Relaxed crystal structures

CaAg2V4O12 (P4/nbm), relaxed in r2SCANh:
{"group": "P4/nbm", "origin": 2, "cell": {"a": 10.34, "c": 4.981}, "sites": [["Ag", "4e", 0, 0, 0], ["Ca", "2a", 0.25, 0.25, 0], ["V", "8l", 0.5267, 0.25, 0.5], ["O", "8m", 0.1296, 0.8704, 0.3564], ["O", "16n", 0.0605, 0.1834, 0.261]]}

Ca3Ag8PdV16O48 (P4), relaxed in r2SCANh:
{"group": "P4", "cell": {"a": 10.36, "c": 9.985}, "sites": [["Pd", "1a", 0, 0, 0.1157], ["Ca", "1a", 0, 0, 0.514], ["Ca", "1b", 0.5, 0.5, -0.0038], ["Ca", "1b", 0.5, 0.5, 0.5044], ["Ag", "4d", 0.2486, 0.2464, 0.9958], ["Ag", "4d", 0.25, 0.2517, 0.5047], ["V", "4d", 0.2771, -0.0044, 0.2509], ["V", "4d", 0.281, -0.0025, 0.7466], ["V", "4d", 0.4961, 0.224, 0.2495], ["V", "4d", 0.4967, 0.2243, 0.7499], ["O", "4d", 0.3816, 0.8785, 0.18], ["O", "4d", 0.3879, 0.8796, 0.6741], ["O", "4d", 0.3748, 0.1196, 0.3191], ["O", "4d", 0.3786, 0.1211, 0.8229], ["O", "4d", 0.1843, 0.0561, 0.1271], ["O", "4d", 0.1925, 0.0612, 0.6252], ["O", "4d", 0.192, 0.928, 0.369], ["O", "4d", 0.198, 0.9235, 0.86], ["O", "4d", 0.3099, 0.4389, 0.3697], ["O", "4d", 0.3096, 0.4351, 0.8698], ["O", "4d", 0.3109, 0.5706, 0.1305], ["O", "4d", 0.313, 0.5708, 0.6317]]}

Ca3Ag8PtV16O48 (P4), relaxed in r2SCANh:
{"group": "P4", "cell": {"a": 10.37, "c": 9.993}, "sites": [["Pt", "1a", 0, 0, 0.1198], ["Ca", "1a", 0, 0, 0.5124], ["Ca", "1b", 0.5, 0.5, -0.0037], ["Ca", "1b", 0.5, 0.5, 0.505], ["Ag", "4d", 0.2485, 0.2467, 0.9957], ["Ag", "4d", 0.2508, 0.2519, 0.5057], ["V", "4d", 0.278, -0.0059, 0.2518], ["V", "4d", 0.2812, -0.0034, 0.7459], ["V", "4d", 0.4949, 0.2245, 0.2494], ["V", "4d", 0.4957, 0.2241, 0.75], ["O", "4d", 0.383, 0.8779, 0.18], ["O", "4d", 0.3891, 0.8795, 0.6738], ["O", "4d", 0.3744, 0.1193, 0.3189], ["O", "4d", 0.3778, 0.1209, 0.8226], ["O", "4d", 0.1838, 0.0527, 0.1271], ["O", "4d", 0.1927, 0.0594, 0.6243], ["O", "4d", 0.1946, 0.9254, 0.3701], ["O", "4d", 0.1986, 0.9214, 0.8585], ["O", "4d", 0.31, 0.4404, 0.3697], ["O", "4d", 0.3092, 0.4364, 0.87], ["O", "4d", 0.3114, 0.5722, 0.1307], ["O", "4d", 0.3134, 0.5716, 0.632]]}

Ca3Ag8PbV16O48 (P422), relaxed in r2SCANh:
{"group": "P422", "cell": {"a": 10.399, "c": 9.968}, "sites": [["Ag", "4j", 0.252, 0.252, 0], ["Ag", "4k", 0.2464, 0.2464, 0.5], ["Ca", "1a", 0, 0, 0], ["Ca", "1b", 0, 0, 0.5], ["Ca", "1c", 0.5, 0.5, 0], ["Pb", "1d", 0.5, 0.5, 0.5], ["V", "8p", 0.0015, 0.2757, 0.2476], ["V", "8p", 0.2186, 0.4978, 0.7535], ["O", "8p", 0.0643, 0.1899, 0.6317], ["O", "8p", 0.0692, 0.188, 0.1299], ["O", "8p", 0.1166, 0.3785, 0.8268], ["O", "8p", 0.1196, 0.3801, 0.3188], ["O", "8p", 0.3017, 0.4271, 0.6341], ["O", "8p", 0.3092, 0.4376, 0.1294]]}

Ca3Ag8BeV16O48 (P1), relaxed in r2SCANh:
{"group": "P1", "cell": {"a": 10.35, "b": 10.381, "c": 9.94, "alpha": 89.88, "beta": 89.71, "gamma": 90.22}, "sites": [["Be", "1a", 0.1227, 0.9471, 0.0342], ["Ca", "1a", -0.0022, 0.0019, 0.5038], ["Ca", "1a", 0.5084, 0.4955, -0.0006], ["Ca", "1a", 0.5008, 0.5, 0.5019], ["Ag", "1a", 0.2432, 0.2537, 1.004], ["Ag", "1a", 0.7562, 0.2446, 0.0001], ["Ag", "1a", 0.749, 0.7569, -0.0035], ["Ag", "1a", 0.2526, 0.722, 0.9916], ["Ag", "1a", 0.2452, 0.2511, 0.5036], ["Ag", "1a", 0.752, 0.2486, 0.5], ["Ag", "1a", 0.7528, 0.752, 0.5002], ["Ag", "1a", 0.2489, 0.7461, 0.5035], ["V", "1a", 0.2795, -0.0015, 0.2547], ["V", "1a", 0.0024, 0.2823, 0.255], ["V", "1a", 0.7215, 0.0005, 0.2534], ["V", "1a", 0.0048, 0.7338, 0.2375], ["V", "1a", 0.2694, 0.9974, 0.7616], ["V", "1a", 0.0017, 0.2778, 0.749], ["V", "1a", 0.7172, 0.0006, 0.7445], ["V", "1a", -0.0027, 0.717, 0.7438], ["V", "1a", 0.5, 0.2241, 0.2498], ["V", "1a", 0.7832, 0.5052, 0.2516], ["V", "1a", 0.5026, 0.7761, 0.2541], ["V", "1a", 0.2262, 0.5038, 0.2499], ["V", "1a", 0.4955, 0.2203, 0.7491], ["V", "1a", 0.777, 0.4961, 0.7466], ["V", "1a", 0.498, 0.7754, 0.7527], ["V", "1a", 0.2245, 0.4992, 0.7498], ["O", "1a", 0.3806, 0.881, 0.185], ["O", "1a", 0.1241, 0.385, 0.1789], ["O", "1a", 0.6184, 0.1213, 0.1795], ["O", "1a", 0.8863, 0.6277, 0.1761], ["O", "1a", 0.3683, 0.8762, 0.6922], ["O", "1a", 0.1215, 0.3828, 0.6745], ["O", "1a", 0.6095, 0.1177, 0.671], ["O", "1a", 0.8804, 0.6118, 0.6679], ["O", "1a", 0.3748, 0.1228, 0.3221], ["O", "1a", 0.8853, 0.3896, 0.3289], ["O", "1a", 0.6174, 0.8803, 0.3294], ["O", "1a", 0.1246, 0.634, 0.308], ["O", "1a", 0.374, 0.1159, 0.8244], ["O", "1a", 0.8784, 0.3779, 0.8211], ["O", "1a", 0.6153, 0.8797, 0.8221], ["O", "1a", 0.1199, 0.6179, 0.8205], ["O", "1a", 0.1872, 0.052, 0.1242], ["O", "1a", 0.9314, 0.2024, 0.138], ["O", "1a", 0.8039, 0.9281, 0.1381], ["O", "1a", 0.0746, 0.824, 0.1112], ["O", "1a", 0.1889, 0.0601, 0.6381], ["O", "1a", 0.9388, 0.1888, 0.6282], ["O", "1a", 0.8074, 0.9345, 0.6252], ["O", "1a", 0.0651, 0.8104, 0.6274], ["O", "1a", 0.1951, 0.9308, 0.3742], ["O", "1a", 0.0716, 0.1879, 0.3687], ["O", "1a", 0.8123, 0.0663, 0.3712], ["O", "1a", 0.942, 0.8144, 0.3606], ["O", "1a", 0.1801, 0.9319, 0.8906], ["O", "1a", 0.0746, 0.196, 0.8649], ["O", "1a", 0.7995, 0.0733, 0.8585], ["O", "1a", 0.9238, 0.7976, 0.8594], ["O", "1a", 0.306, 0.4385, 0.3745], ["O", "1a", 0.5644, 0.3122, 0.3691], ["O", "1a", 0.693, 0.5712, 0.3692], ["O", "1a", 0.4334, 0.6873, 0.3714], ["O", "1a", 0.31, 0.4339, 0.8713], ["O", "1a", 0.5656, 0.3044, 0.8681], ["O", "1a", 0.6927, 0.5656, 0.8667], ["O", "1a", 0.4404, 0.6826, 0.8733], ["O", "1a", 0.3222, 0.5613, 0.1319], ["O", "1a", 0.4342, 0.3098, 0.1292], ["O", "1a", 0.6982, 0.4351, 0.1332], ["O", "1a", 0.57, 0.6923, 0.1328], ["O", "1a", 0.3142, 0.5684, 0.6325], ["O", "1a", 0.4272, 0.3095, 0.6323], ["O", "1a", 0.6862, 0.4296, 0.6294], ["O", "1a", 0.5639, 0.6937, 0.6292]]}

Ca3Ag8BeV16O48 (P1), relaxed in PBEsol:
{"group": "P1", "cell": {"a": 10.26, "b": 10.289, "c": 9.866, "alpha": 90.2, "beta": 89.88, "gamma": 90.14}, "sites": [["Be", "1a", 0.1224, 0.9473, 0.033], ["Ca", "1a", -0.002, 0.0017, 0.5036], ["Ca", "1a", 0.5075, 0.496, -0.0003], ["Ca", "1a", 0.5009, 0.4999, 0.5018], ["Ag", "1a", 0.2455, 0.2541, 0.0023], ["Ag", "1a", 0.7541, 0.2471, 0.0002], ["Ag", "1a", 0.7485, 0.7543, 0.9972], ["Ag", "1a", 0.2544, 0.7262, 0.9939], ["Ag", "1a", 0.2453, 0.2519, 0.5027], ["Ag", "1a", 0.7519, 0.2485, 0.4997], ["Ag", "1a", 0.7522, 0.7523, 0.5004], ["Ag", "1a", 0.2487, 0.7468, 0.5027], ["V", "1a", 0.278, 0.9983, 0.2552], ["V", "1a", 0.0016, 0.2806, 0.2538], ["V", "1a", 0.7213, -0.0005, 0.2529], ["V", "1a", 0.0031, 0.7332, 0.2394], ["V", "1a", 0.2692, 0.9991, 0.7587], ["V", "1a", 0.0027, 0.2784, 0.7496], ["V", "1a", 0.7182, 0.0015, 0.7456], ["V", "1a", 0.9978, 0.7193, 0.7459], ["V", "1a", 0.4993, 0.2232, 0.2494], ["V", "1a", 0.7818, 0.504, 0.2518], ["V", "1a", 0.5021, 0.7752, 0.2544], ["V", "1a", 0.2254, 0.5025, 0.2498], ["V", "1a", 0.4962, 0.2219, 0.7484], ["V", "1a", 0.7776, 0.497, 0.7475], ["V", "1a", 0.4985, 0.7762, 0.7523], ["V", "1a", 0.225, 0.5009, 0.7498], ["O", "1a", 0.3807, 0.8806, 0.1821], ["O", "1a", 0.1228, 0.3834, 0.1744], ["O", "1a", 0.6171, 0.119, 0.175], ["O", "1a", 0.8852, 0.6255, 0.1735], ["O", "1a", 0.3701, 0.8781, 0.6865], ["O", "1a", 0.1209, 0.3843, 0.6714], ["O", "1a", 0.6099, 0.1175, 0.6679], ["O", "1a", 0.8812, 0.6128, 0.6666], ["O", "1a", 0.3753, 0.1221, 0.3267], ["O", "1a", 0.8853, 0.3888, 0.3315], ["O", "1a", 0.6166, 0.8809, 0.3329], ["O", "1a", 0.1224, 0.6317, 0.313], ["O", "1a", 0.3752, 0.1172, 0.826], ["O", "1a", 0.8805, 0.3799, 0.8259], ["O", "1a", 0.6156, 0.8813, 0.8261], ["O", "1a", 0.1198, 0.619, 0.8257], ["O", "1a", 0.1861, 0.056, 0.1227], ["O", "1a", 0.925, 0.2, 0.1359], ["O", "1a", 0.8044, 0.9207, 0.1376], ["O", "1a", 0.0773, 0.8226, 0.1121], ["O", "1a", 0.1895, 0.0669, 0.633], ["O", "1a", 0.9343, 0.189, 0.6274], ["O", "1a", 0.809, 0.9304, 0.6252], ["O", "1a", 0.0704, 0.8126, 0.6289], ["O", "1a", 0.1934, 0.925, 0.3751], ["O", "1a", 0.0757, 0.186, 0.3686], ["O", "1a", 0.8123, 0.0707, 0.3722], ["O", "1a", 0.9354, 0.8131, 0.3652], ["O", "1a", 0.1798, 0.9292, 0.8881], ["O", "1a", 0.0817, 0.1959, 0.8655], ["O", "1a", 0.8006, 0.0801, 0.8606], ["O", "1a", 0.9197, 0.8006, 0.8627], ["O", "1a", 0.3069, 0.4327, 0.3748], ["O", "1a", 0.5698, 0.3123, 0.3693], ["O", "1a", 0.692, 0.5753, 0.3713], ["O", "1a", 0.4287, 0.6869, 0.3731], ["O", "1a", 0.3122, 0.4308, 0.8712], ["O", "1a", 0.571, 0.3063, 0.8694], ["O", "1a", 0.6921, 0.5707, 0.8688], ["O", "1a", 0.4361, 0.6835, 0.8742], ["O", "1a", 0.3212, 0.5654, 0.1308], ["O", "1a", 0.4283, 0.3089, 0.1276], ["O", "1a", 0.6961, 0.4292, 0.1317], ["O", "1a", 0.5742, 0.6905, 0.1315], ["O", "1a", 0.314, 0.5741, 0.6308], ["O", "1a", 0.4237, 0.3109, 0.6299], ["O", "1a", 0.6871, 0.4249, 0.6285], ["O", "1a", 0.5697, 0.6926, 0.6286]]}

Ca3Ag8NiV16O48 (P4), relaxed in r2SCANh:
{"group": "P4", "cell": {"a": 10.335, "c": 9.973}, "sites": [["Ni", "1a", 0, 0, 0.095], ["Ca", "1a", 0, 0, 0.5128], ["Ca", "1b", 0.5, 0.5, -0.003], ["Ca", "1b", 0.5, 0.5, 0.5037], ["Ag", "4d", 0.2479, 0.2457, 0.9969], ["Ag", "4d", 0.2501, 0.2518, 0.5033], ["V", "4d", 0.2748, -0.004, 0.2486], ["V", "4d", 0.2787, -0.0014, 0.7486], ["V", "4d", 0.4962, 0.2233, 0.249], ["V", "4d", 0.498, 0.2239, 0.7507], ["O", "4d", 0.3809, 0.8788, 0.1788], ["O", "4d", 0.3847, 0.8796, 0.6763], ["O", "4d", 0.3735, 0.1198, 0.3178], ["O", "4d", 0.3788, 0.121, 0.8238], ["O", "4d", 0.1813, 0.0549, 0.1261], ["O", "4d", 0.1915, 0.0636, 0.6267], ["O", "4d", 0.1886, 0.928, 0.3666], ["O", "4d", 0.1938, 0.9275, 0.8636], ["O", "4d", 0.3091, 0.4388, 0.3698], ["O", "4d", 0.31, 0.4339, 0.8703], ["O", "4d", 0.3111, 0.5702, 0.1302], ["O", "4d", 0.3121, 0.5692, 0.6316]]}
